Relaxed structures: P-4m2 HgCdTe2(100) [zincblende (110)] on P21/c NdPO4(001)

3 cells of HgCdTe2(100) on 2 of NdPO4(001), with [001] along [100]; the film is strained by +0.5% and −2.5% in the plane and +1.4% along its normal. The learned potential PET-MAD placed the film on the substrate, for up to three pairs of terminations. DFT then relaxed up to 6 Å on each side of the interface, with the rest of the substrate held and the rest of the film rigid, and the same atoms of each slab alone.

The interface (15 Cd, 15 Hg, 24 Nd, 96 O, 24 P and 30 Te atoms), relaxed in r2SCAN+rVV10:
204
Lattice="6.3905 0 0 0 13.8903 0 0 0 56" pbc="T T F"
O 3.869 2.444 6.736
O 3.869 9.389 6.736
O 1.788 1.045 7.417
O 3.746 5.441 7.414
O 1.788 7.99 7.417
O 3.746 12.386 7.414
P 2.748 2.217 7.741
P 2.748 9.162 7.741
O 1.743 3.402 7.915
O 1.743 10.347 7.915
Nd 5.872 2.256 8.087
Nd 5.872 9.201 8.087
O 5.702 6.849 8.194
O 5.702 13.794 8.194
P 4.704 5.723 8.537
Nd 1.615 5.778 8.492
Nd 1.615 12.723 8.492
P 4.704 12.668 8.537
O 5.638 4.539 8.926
O 5.638 11.484 8.926
O 3.529 1.97 9.069
O 3.529 8.915 9.069
O 3.856 6.041 9.8
O 3.856 12.986 9.8
O 1.28 0.684 10.157
O 1.28 7.629 10.157
O 5.842 2.271 10.703
O 5.842 9.216 10.703
O 1.32 4.927 10.779
O 1.32 11.872 10.779
P 0.317 1.11 11.269
P 0.317 8.055 11.269
Nd 3.473 1.095 11.355
Nd 3.473 8.04 11.355
O 3.201 3.495 11.625
O 3.201 10.44 11.625
O 5.706 0.028 11.674
O 5.706 6.973 11.674
Nd 5.421 4.579 11.761
Nd 5.421 11.524 11.761
P 2.201 4.601 11.984
P 2.201 11.546 11.984
O 1.202 1.483 12.45
O 1.202 8.428 12.45
O 3.056 5.788 12.493
O 3.056 12.733 12.493
O 1.222 4.208 13.097
O 1.222 11.153 13.097
O 5.246 2.737 13.432
O 5.246 9.682 13.432
O 3.413 1.157 14.036
O 3.413 8.103 14.036
O 5.266 5.462 14.079
O 5.266 12.407 14.079
P 4.269 2.341 14.55
P 4.269 9.286 14.55
Nd 1.026 2.376 14.695
Nd 1.026 9.321 14.695
O 3.259 3.438 14.908
O 0.804 6.91 14.889
O 3.259 10.383 14.908
O 0.804 13.856 14.889
Nd 3.036 5.849 15.102
Nd 3.036 12.794 15.102
P 6.184 5.814 15.247
P 6.184 12.759 15.247
O 5.187 1.989 15.718
O 5.187 8.935 15.718
O 0.649 4.63 15.762
O 0.649 11.575 15.762
O 5.207 6.21 16.365
O 5.207 13.155 16.365
O 2.84 0.736 16.7
O 2.84 7.681 16.7
O 1.007 2.315 17.304
O 2.86 4.956 17.348
O 1.007 9.26 17.304
O 2.86 11.901 17.348
P 1.863 1.131 17.819
P 1.863 8.077 17.819
Nd 5.01 1.096 17.964
Nd 5.01 8.041 17.964
O 0.853 0.035 18.176
O 4.788 3.507 18.157
O 0.853 6.98 18.176
O 4.788 10.453 18.157
Nd 0.63 4.569 18.37
Nd 0.63 11.514 18.37
P 3.777 4.604 18.515
P 3.777 11.549 18.515
O 2.781 1.483 18.986
O 4.633 5.788 19.03
O 2.781 8.428 18.986
O 4.633 12.733 19.03
O 2.8 4.208 19.634
O 2.8 11.153 19.634
O 0.434 2.737 19.968
O 0.434 9.682 19.968
O 4.991 1.157 20.572
O 0.454 5.462 20.616
O 4.991 8.103 20.572
O 0.454 12.407 20.616
P 5.844 2.35 21.09
P 5.849 9.294 21.088
Nd 2.611 2.377 21.228
Nd 2.627 9.31 21.245
O 4.825 3.445 21.442
O 2.386 6.904 21.396
O 4.831 10.396 21.425
O 2.387 13.864 21.426
Nd 4.612 5.878 21.66
Nd 4.607 12.795 21.672
P 1.36 5.832 21.776
P 1.357 12.78 21.782
O 0.37 2.014 22.273
O 2.189 4.631 22.32
O 0.381 8.973 22.27
O 2.197 11.591 22.325
O 0.372 6.271 22.866
O 0.363 13.214 22.873
O 4.298 7.871 23.153
O 4.321 0.844 23.308
O 4.435 5.027 23.874
O 4.422 11.846 23.87
O 2.501 2.363 24.104
O 2.491 9.304 24.135
P 3.433 8.091 24.42
Nd 0.094 1.124 24.509
P 3.38 1.145 24.5
Nd 0.155 8.063 24.509
O 2.419 6.944 24.628
O 2.339 0.037 24.746
O 6.217 3.493 24.816
Nd 2.119 4.636 24.846
O 6.35 10.46 24.882
Nd 2.143 11.578 24.886
P 5.307 4.714 25.114
P 5.301 11.587 25.12
O 6.319 5.822 25.471
O 6.151 12.817 25.463
O 4.402 8.268 25.568
O 4.289 1.342 25.714
O 4.234 4.5 26.2
O 4.243 11.204 26.169
Te 1.892 7.888 27.726
Te 1.642 3.185 27.824
Cd 3.391 1.005 27.928
Te 1.953 12.482 28.043
Cd 3.534 10.148 28.143
Cd 3.349 5.447 28.164
Hg 0.55 7.897 30.122
Te 5.061 0.954 30.201
Hg 0.251 3.263 30.317
Te 5.142 5.636 30.264
Te 5.219 10.14 30.327
Hg 0.276 12.55 30.267
Cd 3.527 0.914 32.574
Te 1.928 3.231 32.576
Cd 3.527 5.544 32.574
Te 1.928 7.861 32.576
Cd 3.527 10.174 32.574
Te 1.928 12.491 32.576
Te 5.1 0.952 34.91
Hg 0.331 3.274 34.914
Te 5.1 5.582 34.91
Hg 0.331 7.904 34.914
Te 5.1 10.212 34.91
Hg 0.331 12.534 34.914
Cd 3.527 0.914 37.247
Te 1.928 3.231 37.249
Cd 3.527 5.544 37.247
Te 1.928 7.861 37.249
Cd 3.527 10.174 37.247
Te 1.928 12.491 37.249
Te 5.1 0.952 39.582
Hg 0.331 3.274 39.587
Te 5.1 5.582 39.582
Hg 0.331 7.904 39.587
Te 5.1 10.212 39.582
Hg 0.331 12.534 39.587
Cd 3.527 0.914 41.92
Te 1.928 3.231 41.922
Cd 3.527 5.544 41.92
Te 1.928 7.861 41.922
Cd 3.527 10.174 41.92
Te 1.928 12.491 41.922
Te 5.1 0.952 44.255
Hg 0.331 3.274 44.26
Te 5.1 5.582 44.255
Hg 0.331 7.904 44.26
Te 5.1 10.212 44.255
Hg 0.331 12.534 44.26
Te 1.985 3.265 46.561
Te 1.985 7.895 46.561
Te 1.985 12.525 46.561
Cd 3.613 0.95 46.673
Cd 3.613 5.58 46.673
Cd 3.613 10.21 46.673
Hg 6.26 3.278 48.35
Hg 6.26 7.908 48.35
Hg 6.26 12.538 48.35
Te 4.957 0.958 49.155
Te 4.957 5.588 49.155
Te 4.957 10.218 49.155

The slab of P21/c NdPO4(001) alone (24 Nd, 96 O and 24 P atoms), relaxed in r2SCAN+rVV10:
144
Lattice="6.3905 0 0 0 13.8903 0 0 0 33.6" pbc="T T F"
O 3.869 2.444 7.006
O 3.869 9.389 7.006
O 1.788 1.045 7.687
O 3.746 5.441 7.683
O 1.788 7.99 7.687
O 3.746 12.386 7.683
P 2.748 2.217 8.011
P 2.748 9.162 8.011
O 1.743 3.402 8.185
O 1.743 10.347 8.185
Nd 5.872 2.256 8.356
Nd 5.872 9.201 8.356
O 5.702 6.849 8.463
O 5.702 13.794 8.463
P 4.704 5.723 8.806
Nd 1.615 5.778 8.761
Nd 1.615 12.723 8.761
P 4.704 12.668 8.806
O 5.638 4.539 9.195
O 5.638 11.484 9.195
O 3.529 1.97 9.338
O 3.529 8.915 9.338
O 3.856 6.041 10.069
O 3.856 12.986 10.069
O 1.28 0.684 10.426
O 1.28 7.629 10.426
O 5.842 2.271 10.973
O 1.32 4.927 11.049
O 5.842 9.216 10.973
O 1.32 11.872 11.049
P 0.317 1.11 11.539
P 0.317 8.055 11.539
Nd 3.473 1.095 11.624
Nd 3.473 8.04 11.624
O 5.706 0.028 11.944
O 3.201 3.495 11.894
O 5.706 6.973 11.944
O 3.201 10.44 11.894
Nd 5.421 4.579 12.03
Nd 5.421 11.524 12.03
P 2.201 4.601 12.253
P 2.201 11.546 12.253
O 1.202 1.483 12.72
O 1.202 8.428 12.72
O 3.056 5.788 12.763
O 3.056 12.733 12.763
O 1.222 4.208 13.367
O 1.222 11.153 13.367
O 5.246 2.737 13.702
O 5.246 9.682 13.702
O 3.413 1.157 14.306
O 5.266 5.462 14.349
O 3.413 8.103 14.306
O 5.266 12.407 14.349
P 4.269 2.341 14.82
P 4.269 9.286 14.82
Nd 1.026 2.376 14.965
Nd 1.026 9.321 14.965
O 3.259 3.438 15.178
O 0.804 6.91 15.159
O 3.259 10.383 15.178
O 0.804 13.856 15.159
Nd 3.036 5.849 15.372
Nd 3.036 12.794 15.372
P 6.184 5.814 15.517
P 6.184 12.759 15.517
O 5.187 1.989 15.988
O 0.649 4.63 16.031
O 5.187 8.935 15.988
O 0.649 11.575 16.031
O 5.207 6.21 16.635
O 5.207 13.155 16.635
O 2.84 0.736 16.97
O 2.84 7.681 16.97
O 1.007 2.315 17.574
O 2.86 4.956 17.617
O 1.007 9.26 17.574
O 2.86 11.901 17.617
P 1.863 1.131 18.088
P 1.863 8.077 18.088
Nd 5.01 1.096 18.233
Nd 5.01 8.041 18.233
O 0.853 0.035 18.446
O 4.788 3.507 18.427
O 0.853 6.98 18.446
O 4.788 10.453 18.427
Nd 0.63 4.569 18.64
Nd 0.63 11.514 18.64
P 3.777 4.604 18.785
P 3.777 11.549 18.785
O 2.781 1.483 19.256
O 4.633 5.788 19.299
O 2.781 8.428 19.256
O 4.633 12.733 19.299
O 2.8 4.208 19.903
O 2.8 11.153 19.903
O 0.434 2.737 20.238
O 0.434 9.682 20.238
O 4.991 1.157 20.842
O 4.991 8.103 20.842
O 0.454 5.462 20.886
O 0.454 12.407 20.886
P 5.832 2.362 21.349
P 5.832 9.307 21.349
Nd 2.611 2.377 21.515
Nd 2.611 9.322 21.515
O 2.382 6.929 21.636
O 2.382 13.874 21.636
O 4.807 3.458 21.671
O 4.807 10.403 21.671
Nd 4.608 5.873 21.941
Nd 4.608 12.818 21.941
P 1.359 5.862 22.039
P 1.359 12.808 22.039
O 0.348 2.064 22.549
O 0.348 9.009 22.549
O 2.211 4.686 22.614
O 2.211 11.632 22.614
O 0.377 6.32 23.125
O 0.378 13.265 23.125
O 4.238 0.886 23.472
O 4.238 7.831 23.472
O 4.531 4.954 24.129
O 4.531 11.899 24.129
O 2.456 2.396 24.374
O 2.456 9.341 24.375
P 3.386 1.195 24.74
P 3.386 8.14 24.74
Nd 0.069 1.156 24.755
Nd 0.069 8.102 24.755
O 2.36 0.081 25.057
Nd 2.205 4.685 25.119
O 2.36 7.026 25.057
Nd 2.204 11.63 25.119
O 6.343 3.533 25.29
O 6.343 10.478 25.29
P 5.321 4.713 25.457
P 5.321 11.658 25.457
O 6.278 5.888 25.781
O 6.278 12.834 25.781
O 4.367 1.44 25.854
O 4.367 8.385 25.854
O 4.178 4.483 26.445
O 4.178 11.428 26.445

The strained slab of P-4m2 HgCdTe2(100) [zincblende (110)] alone (15 Cd, 15 Hg and 30 Te atoms), relaxed in r2SCAN+rVV10:
60
Lattice="6.3905 0 0 0 13.8903 0 0 0 34.56" pbc="T T F"
Te 1.727 3.233 6.531
Te 1.727 7.864 6.531
Te 1.727 12.494 6.531
Cd 3.041 0.92 7.355
Cd 3.041 5.55 7.355
Cd 3.041 10.18 7.355
Hg 0.42 3.228 9.001
Hg 0.42 7.858 9.001
Hg 0.42 12.489 9.001
Te 5.13 0.91 9.17
Te 5.13 5.54 9.17
Te 5.13 10.171 9.17
Cd 3.48 0.888 11.448
Cd 3.48 5.518 11.448
Cd 3.48 10.148 11.448
Te 1.881 3.204 11.45
Te 1.881 7.834 11.45
Te 1.881 12.464 11.45
Te 5.053 0.925 13.783
Hg 0.284 3.247 13.788
Te 5.053 5.556 13.783
Hg 0.284 7.878 13.788
Te 5.053 10.186 13.783
Hg 0.284 12.508 13.788
Cd 3.48 0.888 16.121
Te 1.881 3.204 16.123
Cd 3.48 5.518 16.121
Te 1.881 7.834 16.123
Cd 3.48 10.148 16.121
Te 1.881 12.464 16.123
Te 5.053 0.925 18.456
Hg 0.284 3.247 18.461
Te 5.053 5.556 18.456
Hg 0.284 7.878 18.461
Te 5.053 10.186 18.456
Hg 0.284 12.508 18.461
Cd 3.48 0.888 20.793
Te 1.881 3.204 20.795
Cd 3.48 5.518 20.793
Te 1.881 7.834 20.795
Cd 3.48 10.148 20.793
Te 1.881 12.464 20.795
Te 5.053 0.925 23.129
Hg 0.284 3.247 23.133
Te 5.053 5.556 23.129
Hg 0.284 7.878 23.133
Te 5.053 10.186 23.129
Hg 0.284 12.508 23.133
Te 1.938 3.238 25.435
Te 1.938 7.868 25.435
Te 1.938 12.498 25.435
Cd 3.567 0.923 25.547
Cd 3.567 5.553 25.547
Cd 3.567 10.183 25.547
Hg 6.214 3.252 27.223
Hg 6.214 7.882 27.223
Hg 6.214 12.512 27.223
Te 4.911 0.932 28.029
Te 4.911 5.562 28.029
Te 4.911 10.192 28.029

The interface (15 Cd, 15 Hg, 24 Nd, 96 O, 24 P and 30 Te atoms), relaxed in r2SCAN+rVV10:
204
Lattice="6.3905 0 0 0 13.8903 0 0 0 56" pbc="T T F"
O 3.869 2.444 6.643
O 3.869 9.389 6.643
O 1.788 1.045 7.325
O 3.746 5.441 7.321
O 1.788 7.99 7.325
O 3.746 12.386 7.321
P 2.748 2.217 7.648
P 2.748 9.162 7.648
O 1.743 3.402 7.822
O 1.743 10.347 7.822
Nd 5.872 2.256 7.994
Nd 5.872 9.201 7.994
O 5.702 6.849 8.101
O 5.702 13.794 8.101
P 4.704 5.723 8.444
Nd 1.615 5.778 8.399
Nd 1.615 12.723 8.399
P 4.704 12.668 8.444
O 5.638 4.539 8.833
O 5.638 11.484 8.833
O 3.529 1.97 8.976
O 3.529 8.915 8.976
O 3.856 6.041 9.707
O 3.856 12.986 9.707
O 1.28 0.684 10.064
O 1.28 7.629 10.064
O 5.842 2.271 10.61
O 5.842 9.216 10.61
O 1.32 4.927 10.687
O 1.32 11.872 10.687
P 0.317 1.11 11.176
P 0.317 8.055 11.176
Nd 3.473 1.095 11.262
Nd 3.473 8.04 11.262
O 3.201 3.495 11.532
O 3.201 10.44 11.532
O 5.706 0.028 11.581
O 5.706 6.973 11.581
Nd 5.421 4.579 11.668
Nd 5.421 11.524 11.668
P 2.201 4.601 11.891
P 2.201 11.546 11.891
O 1.202 1.483 12.357
O 3.056 5.788 12.4
O 1.202 8.428 12.357
O 3.056 12.733 12.4
O 1.222 4.208 13.004
O 1.222 11.153 13.004
O 5.246 2.737 13.339
O 5.246 9.682 13.339
O 3.413 1.157 13.943
O 3.413 8.103 13.943
O 5.266 5.462 13.987
O 5.266 12.407 13.987
P 4.269 2.341 14.457
P 4.269 9.286 14.457
Nd 1.026 2.376 14.603
Nd 1.026 9.321 14.603
O 3.259 3.438 14.815
O 0.804 6.91 14.796
O 3.259 10.383 14.815
O 0.804 13.856 14.796
Nd 3.036 5.849 15.009
Nd 3.036 12.794 15.009
P 6.184 5.814 15.154
P 6.184 12.759 15.154
O 5.187 1.989 15.625
O 5.187 8.935 15.625
O 0.649 4.63 15.669
O 0.649 11.575 15.669
O 5.207 6.21 16.273
O 5.207 13.155 16.273
O 2.84 0.736 16.607
O 2.84 7.681 16.607
O 1.007 2.315 17.211
O 1.007 9.26 17.211
O 2.86 4.956 17.255
O 2.86 11.901 17.255
P 1.863 1.131 17.726
P 1.863 8.077 17.726
Nd 5.01 1.096 17.871
Nd 5.01 8.041 17.871
O 0.853 0.035 18.084
O 4.788 3.507 18.065
O 0.853 6.98 18.084
O 4.788 10.453 18.065
Nd 0.63 4.569 18.277
Nd 0.63 11.514 18.277
P 3.777 4.604 18.423
P 3.777 11.549 18.423
O 2.781 1.483 18.893
O 4.633 5.788 18.937
O 2.781 8.428 18.893
O 4.633 12.733 18.937
O 2.8 4.208 19.541
O 2.8 11.153 19.541
O 0.434 2.737 19.876
O 0.434 9.682 19.876
O 4.991 1.157 20.479
O 0.454 5.462 20.523
O 4.991 8.103 20.479
O 0.454 12.407 20.523
P 5.843 2.355 20.993
P 5.839 9.299 20.993
Nd 2.611 9.322 21.148
Nd 2.623 2.37 21.153
O 4.821 3.455 21.316
O 2.387 6.921 21.307
O 4.819 10.396 21.337
O 2.385 13.86 21.29
Nd 4.61 5.859 21.582
Nd 4.613 12.826 21.572
P 1.36 5.845 21.683
P 1.359 12.792 21.682
O 0.37 2.047 22.183
O 2.202 4.658 22.237
O 0.364 8.973 22.179
O 2.197 11.6 22.238
O 0.374 6.287 22.773
O 0.371 13.243 22.765
O 4.281 0.93 23.072
O 4.296 7.791 23.175
O 4.454 4.897 23.761
O 4.478 11.972 23.782
O 2.476 2.368 24.047
O 2.494 9.318 23.994
P 3.42 1.159 24.345
Nd 0.13 1.134 24.413
Nd 0.083 8.085 24.402
P 3.393 8.11 24.401
O 2.405 0.016 24.573
O 2.353 7.003 24.679
Nd 2.168 4.652 24.772
O 6.278 10.461 24.755
Nd 2.174 11.59 24.756
O 6.347 3.525 24.851
P 5.299 4.667 25.048
P 5.333 11.664 25.043
O 6.177 5.891 25.361
O 6.334 12.788 25.401
O 4.39 1.341 25.487
O 4.33 8.346 25.568
O 4.213 4.353 26.084
O 4.248 11.431 26.104
Te 1.768 1.04 27.726
Te 1.664 10.21 27.812
Te 1.832 5.606 27.964
Hg 3.221 7.982 28.274
Hg 3.154 12.557 28.269
Hg 3.27 3.272 28.406
Cd 0.427 0.96 30.167
Cd 0.297 5.633 30.267
Te 5.128 7.96 30.291
Cd 0.295 10.291 30.262
Te 5.095 12.603 30.255
Te 5.202 3.264 30.354
Te 1.883 1.008 32.595
Hg 3.505 3.33 32.6
Te 1.883 5.638 32.595
Hg 3.505 7.96 32.6
Te 1.883 10.268 32.595
Hg 3.505 12.591 32.6
Cd 0.31 0.97 34.933
Te 5.102 3.287 34.935
Cd 0.31 5.601 34.933
Te 5.102 7.917 34.935
Cd 0.31 10.231 34.933
Te 5.102 12.547 34.935
Te 1.883 1.008 37.268
Hg 3.505 3.33 37.273
Te 1.883 5.638 37.268
Hg 3.505 7.96 37.273
Te 1.883 10.268 37.268
Hg 3.505 12.591 37.273
Cd 0.31 0.97 39.605
Te 5.102 3.287 39.608
Cd 0.31 5.601 39.605
Te 5.102 7.917 39.608
Cd 0.31 10.231 39.605
Te 5.102 12.547 39.608
Te 1.883 1.008 41.941
Hg 3.505 3.33 41.945
Te 1.883 5.638 41.941
Hg 3.505 7.96 41.945
Te 1.883 10.268 41.941
Hg 3.505 12.591 41.945
Cd 0.31 0.97 44.278
Te 5.102 3.287 44.28
Cd 0.31 5.601 44.278
Te 5.102 7.917 44.28
Cd 0.31 10.231 44.278
Te 5.102 12.547 44.28
Te 1.959 0.994 46.556
Te 1.959 5.624 46.556
Te 1.959 10.254 46.556
Hg 3.639 3.312 46.729
Hg 3.639 7.942 46.729
Hg 3.639 12.572 46.729
Cd 6.261 1.003 48.372
Cd 6.261 5.633 48.372
Cd 6.261 10.263 48.372
Te 4.947 3.316 49.197
Te 4.947 7.947 49.197
Te 4.947 12.577 49.197

The strained slab of P-4m2 HgCdTe2(100) [zincblende (110)] alone (15 Cd, 15 Hg and 30 Te atoms), relaxed in r2SCAN+rVV10:
60
Lattice="6.3905 0 0 0 13.8903 0 0 0 34.56" pbc="T T F"
Te 1.718 1.002 6.549
Te 1.718 5.633 6.549
Te 1.718 10.263 6.549
Hg 2.991 3.319 7.371
Hg 2.991 7.949 7.371
Hg 2.991 12.579 7.371
Cd 0.348 0.994 8.999
Cd 0.348 5.624 8.999
Cd 0.348 10.255 8.999
Te 5.115 3.31 9.149
Te 5.115 7.94 9.149
Te 5.115 12.57 9.149
Te 1.836 0.999 11.426
Hg 3.458 3.321 11.431
Te 1.836 5.629 11.426
Hg 3.458 7.952 11.431
Te 1.836 10.259 11.426
Hg 3.458 12.582 11.431
Cd 0.263 0.962 13.763
Te 5.055 3.278 13.766
Cd 0.263 5.592 13.763
Te 5.055 7.908 13.766
Cd 0.263 10.222 13.763
Te 5.055 12.538 13.766
Te 1.836 0.999 16.099
Hg 3.458 3.321 16.103
Te 1.836 5.629 16.099
Hg 3.458 7.952 16.103
Te 1.836 10.259 16.099
Hg 3.458 12.582 16.103
Cd 0.263 0.962 18.436
Te 5.055 3.278 18.438
Cd 0.263 5.592 18.436
Te 5.055 7.908 18.438
Cd 0.263 10.222 18.436
Te 5.055 12.538 18.438
Te 1.836 0.999 20.772
Hg 3.458 3.321 20.776
Te 1.836 5.629 20.772
Hg 3.458 7.952 20.776
Te 1.836 10.259 20.772
Hg 3.458 12.582 20.776
Cd 0.263 0.962 23.109
Te 5.055 3.278 23.111
Cd 0.263 5.592 23.109
Te 5.055 7.908 23.111
Cd 0.263 10.222 23.109
Te 5.055 12.538 23.111
Te 1.912 0.985 25.387
Te 1.912 5.615 25.387
Te 1.912 10.245 25.387
Hg 3.591 3.303 25.56
Hg 3.591 7.933 25.56
Hg 3.591 12.563 25.56
Cd 6.214 0.994 27.203
Cd 6.214 5.624 27.203
Cd 6.214 10.254 27.203
Te 4.9 3.307 28.028
Te 4.9 7.938 28.028
Te 4.9 12.568 28.028
